Relaxed structures from a DFT study of an ordered monolayer of the carboxylic acid C19H38O2 (R-COOH → RCOO* + ½ H2, R = octadecyl) on bare Ag(111)

They can include metastable forms, forms that only their symmetry keeps from distorting, and reference structures, such as a clean host or a free molecule. Many lattices were held, and may come from another functional. Learned potentials proposed many of the starting structures, and made any amorphous part.

A slab (28 Ag, 38 C, 74 H and 4 O atoms), relaxed in rev-vdW-DF2 with the first 14 atoms held:
144
Lattice="-10.089 -2.4964 0 0 -4.9927 0 0 0 54" pbc="T T F"
Ag -7.206 -5.825 1
Ag -4.324 -5.825 1
Ag -8.648 -3.328 1
Ag -5.765 -3.328 1
Ag -2.882 -3.328 1
Ag 0 -3.328 1
Ag -1.441 -0.832 1
Ag -8.648 -6.657 3.354
Ag -7.206 -4.161 3.354
Ag -4.324 -4.161 3.354
Ag -1.441 -4.161 3.354
Ag -5.765 -1.664 3.354
Ag -2.883 -1.664 3.354
Ag 0 -1.664 3.354
Ag -8.666 -5.026 5.746
Ag -5.814 -5.008 5.721
Ag -2.924 -4.982 5.709
Ag -4.353 -2.512 5.748
Ag -1.46 -2.517 5.698
Ag -0.021 -0.007 5.709
Ag -7.215 -2.506 5.757
Ag -4.351 -5.843 8.029
Ag -1.476 -0.816 7.973
Ag -8.696 -3.371 8.059
Ag -5.83 -3.354 8.104
Ag -0.03 -3.385 8.095
Ag -2.898 -3.345 8.101
Ag -7.269 -5.872 8.155
O -5.031 -4.585 9.962
O -2.443 -2.128 10.028
O -0.277 -2.769 10.275
O -6.817 -5.913 10.404
C -1.281 -2.056 10.588
C -5.753 -5.321 10.746
H -1.026 -5.013 10.995
C -1.104 -0.944 11.607
H -9.112 -3.913 11.944
H -3.888 -3.826 12.025
H -4.438 -1.316 12.044
C -5.211 -5.521 12.152
H -2.043 -0.836 12.173
H -9.314 -6.489 12.36
C -9.977 -3.541 12.523
H -6.011 -5.937 12.785
C -4.583 -4.266 12.763
H -5.374 -3.511 12.934
C -9.634 -7.186 13.157
H -0.081 -1.796 13.309
H -0.457 -4.247 13.606
H -7.646 -2.763 13.788
H -3.049 -5.29 13.9
H -2.596 -2.781 13.858
H -7.79 -5.267 14.051
C -3.838 -4.534 14.072
C -8.55 -2.293 14.227
C -3.202 -3.27 14.649
C -8.171 -5.94 14.842
H -4.522 -4.981 14.818
H -3.998 -2.544 14.909
H -8.886 -2.978 15.03
H -9.082 -5.45 15.238
H -1.495 -4.204 15.599
H -1.178 -1.688 15.631
H -6.235 -1.579 15.576
H -6.317 -4.061 15.774
C -2.315 -3.512 15.871
C -7.138 -6.056 15.962
C -1.724 -2.221 16.436
C -6.73 -4.714 16.568
H -2.897 -4.028 16.658
H -2.547 -1.543 16.737
H -7.536 -6.712 16.76
H -7.631 -4.192 16.944
H -10.034 -5.585 17.318
H -4.832 -5.417 17.334
H -9.797 -3.069 17.375
H -4.792 -2.904 17.469
C -0.783 -2.433 17.623
C -5.712 -4.85 17.699
C -0.227 -1.125 18.184
C -5.246 -3.514 18.275
H -1.317 -2.98 18.425
H -6.146 -5.467 18.51
H -1.067 -0.474 18.497
H -6.123 -2.938 18.627
H -8.511 -4.452 19.047
H -8.316 -6.924 19.106
H -3.382 -4.27 19.077
H -3.265 -1.755 19.174
C -9.358 -3.812 19.36
C -4.247 -3.668 19.422
C -8.818 -2.496 19.918
C -3.744 -2.34 19.984
H -9.666 -6.852 20.242
H -9.872 -4.369 20.167
H -4.713 -4.257 20.236
H -4.606 -1.733 20.322
H -6.827 -5.776 20.842
H -6.993 -3.305 20.758
H -1.902 -3.129 20.804
H -1.75 -0.61 20.894
C -7.847 -2.679 21.084
C -2.758 -2.51 21.14
C -7.32 -6.354 21.651
C -2.237 -1.189 21.704
H -8.346 -3.25 21.891
H -8.173 -5.73 21.983
H -3.091 -5.564 22.043
H -3.242 -3.088 21.952
H -5.481 -2.154 22.471
H -0.402 -1.998 22.52
H -5.349 -4.629 22.6
H -0.228 -4.478 22.621
C -6.342 -6.54 22.811
C -1.253 -1.374 22.859
C -5.831 -5.226 23.399
C -0.721 -5.053 23.428
H -6.83 -2.14 23.608
H -6.691 -4.619 23.748
H -1.742 -1.953 23.667
H -1.572 -4.428 23.763
H -3.997 -1.047 24.205
H -8.8 -5.856 24.341
H -3.828 -3.524 24.333
H -8.982 -3.373 24.253
C -4.847 -5.422 24.552
C -9.832 -2.744 24.587
C -4.314 -4.114 25.135
C -9.296 -6.422 25.151
H -5.336 -6.006 25.354
H -0.236 -0.819 25.398
H -5.161 -3.496 25.49
H -0.057 -3.3 25.48
H -2.483 -4.946 25.924
H -7.465 -2.249 26.01
H -2.283 -2.418 26.075
C -8.325 -6.62 26.313
C -3.323 -4.323 26.281
H -7.93 -5.658 26.682
C -2.783 -3.015 26.856
H -3.812 -4.907 27.082
H -8.818 -7.128 27.159
H -3.595 -2.396 27.269
H -2.052 -3.194 27.66

A slab (28 Ag, 38 C, 74 H and 4 O atoms), relaxed in rev-vdW-DF2 with the first 14 atoms held:
144
Lattice="-5.7651 -4.9927 0 1.4413 -7.4891 0 0 0 54" pbc="T T F"
Ag -4.324 -10.818 1
Ag -2.882 -8.321 1
Ag 0 -8.321 1
Ag -4.324 -5.825 1
Ag -1.441 -5.825 1
Ag -2.882 -3.328 1
Ag 0 -3.328 1
Ag -4.324 -9.153 3.354
Ag -1.441 -9.153 3.354
Ag -2.883 -6.657 3.354
Ag 0 -6.657 3.354
Ag -4.324 -4.161 3.354
Ag -1.441 -4.161 3.354
Ag 0 -1.664 3.354
Ag -2.901 -9.962 5.709
Ag -4.369 -7.498 5.744
Ag -1.465 -7.479 5.715
Ag 1.42 -7.472 5.691
Ag -2.894 -4.989 5.707
Ag -0.045 -4.98 5.742
Ag -1.456 -2.474 5.723
Ag -4.334 -10.796 8.044
Ag 0.029 -8.289 8.031
Ag -4.353 -5.807 8.029
Ag -2.92 -3.302 7.994
Ag -2.932 -8.308 8.078
Ag -1.459 -5.831 8.094
Ag -0.031 -3.331 8.172
O -2.083 -7.107 10.036
O -2.828 -3.376 10.181
O -0.01 -8.003 10.264
O -0.65 -4.031 10.283
C -1.148 -7.679 10.719
C -1.811 -3.858 10.784
H -2.927 -9.504 11.684
H -3.558 -5.741 11.742
H -3.617 -7.926 12.071
H -4.205 -4.154 12.146
C -1.45 -8.001 12.17
C -2.048 -4.276 12.229
C -2.83 -8.641 12.367
C -3.437 -4.89 12.438
H -0.647 -8.654 12.546
H -1.24 -4.961 12.527
H -1.391 -7.057 12.743
H -1.934 -3.369 12.855
H -4.616 -10.503 13.337
H -5.262 -6.746 13.356
C -3.044 -9.097 13.809
H 0.571 -3.913 13.809
H -0.074 -0.152 13.815
C -3.687 -5.353 13.872
H -2.28 -9.852 14.077
C -4.437 -9.674 14.05
C -5.094 -5.92 14.075
H -2.939 -6.114 14.162
H -2.878 -8.247 14.5
H -3.533 -4.505 14.569
H -0.499 -6.539 15.023
H -1.19 -2.786 15.017
C -4.65 -10.168 15.481
H -0.292 -8.662 15.484
C -5.346 -6.414 15.5
H -1.034 -4.926 15.497
H -3.907 -10.952 15.717
C -0.293 -5.713 15.732
C -0.994 -1.959 15.728
H -4.609 -7.199 15.753
H -4.445 -9.341 16.189
H -5.155 -5.588 16.213
H -2.143 -7.55 16.693
H -2.86 -3.798 16.68
H -1.939 -9.671 17.155
C -0.516 -6.206 17.16
H -2.663 -5.933 17.167
C -1.232 -2.454 17.155
H 0.218 -6.999 17.396
C -1.931 -6.727 17.404
H -0.5 -3.249 17.395
C -2.649 -2.976 17.393
H -0.302 -5.382 17.87
H -1.022 -1.632 17.867
H -4.517 -4.81 18.348
H -3.797 -8.557 18.358
H -3.589 -10.681 18.824
C -2.163 -7.221 18.832
H -4.31 -6.939 18.833
C -2.883 -3.472 18.82
H -1.435 -8.019 19.069
C -3.582 -7.737 19.071
H -2.154 -4.27 19.056
C -4.301 -3.99 19.061
H -1.947 -6.4 19.544
H -2.668 -2.652 19.533
H 0.316 -4.577 20.027
H -0.402 -0.832 20.02
C -3.817 -8.231 20.498
H 0.524 -6.702 20.491
C -4.535 -4.485 20.488
H -0.199 -2.959 20.499
H -3.088 -9.028 20.735
C 1.254 -7.498 20.73
H -3.806 -5.282 20.724
C 0.53 -3.755 20.738
H -2.877 -11.153 21.2
H -3.601 -7.41 21.21
H -1.326 -5.597 21.707
H -2.044 -1.85 21.701
H -1.127 -7.722 22.169
C 0.299 -4.245 22.167
H -1.85 -3.98 22.174
C -0.418 -0.499 22.16
H -4.732 -10.03 22.405
C -0.391 -8.513 22.408
H -5.449 -6.283 22.399
C -1.115 -4.77 22.414
H 1.235 -7.162 22.867
H 0.512 -3.42 22.874
H -2.217 -10.378 23.383
H -2.941 -6.634 23.389
C -0.613 -9.001 23.839
C -1.337 -5.258 23.845
H -2.768 -8.771 23.854
H -3.491 -5.027 23.859
C -2.018 -9.549 24.09
H -0.592 -6.04 24.083
C -2.741 -5.805 24.096
H -1.309 -2.294 24.078
H -0.412 -8.173 24.546
H -1.135 -4.43 24.552
H -3.811 -11.468 25.043
H -4.534 -7.725 25.049
C -2.229 -10.047 25.521
C -2.953 -6.302 25.527
H -4.407 -9.894 25.603
H -5.131 -6.149 25.604
C -3.616 -10.646 25.751
H -2.178 -7.052 25.764
C -4.341 -6.901 25.755
H -2.895 -3.308 25.757
H -2.065 -9.212 26.227
H -2.789 -5.467 26.233
H -3.723 -11.051 26.77
H -4.45 -7.302 26.775

A slab (28 Ag atoms), relaxed in rev-vdW-DF2 with the first 14 atoms held:
28
Lattice="-5.7651 -4.9927 0 1.4413 -7.4891 0 0 0 54" pbc="T T F"
Ag -4.324 -10.818 1
Ag -2.882 -8.321 1
Ag 0 -8.321 1
Ag -4.324 -5.825 1
Ag -1.441 -5.825 1
Ag -2.882 -3.328 1
Ag 0 -3.328 1
Ag -4.324 -9.153 3.354
Ag -1.441 -9.153 3.354
Ag -2.883 -6.657 3.354
Ag 0 -6.657 3.354
Ag -4.324 -4.161 3.354
Ag -1.441 -4.161 3.354
Ag 0 -1.664 3.354
Ag -2.906 -9.976 5.707
Ag -4.349 -7.482 5.71
Ag -1.467 -7.482 5.709
Ag 1.418 -7.476 5.706
Ag -2.906 -4.985 5.707
Ag -0.026 -4.984 5.709
Ag -1.461 -2.486 5.71
Ag -4.359 -10.807 8.08
Ag -2.916 -8.312 8.081
Ag -0.034 -8.312 8.076
Ag -4.36 -5.818 8.075
Ag -1.476 -5.817 8.079
Ag -2.919 -3.319 8.073
Ag -0.036 -3.323 8.083
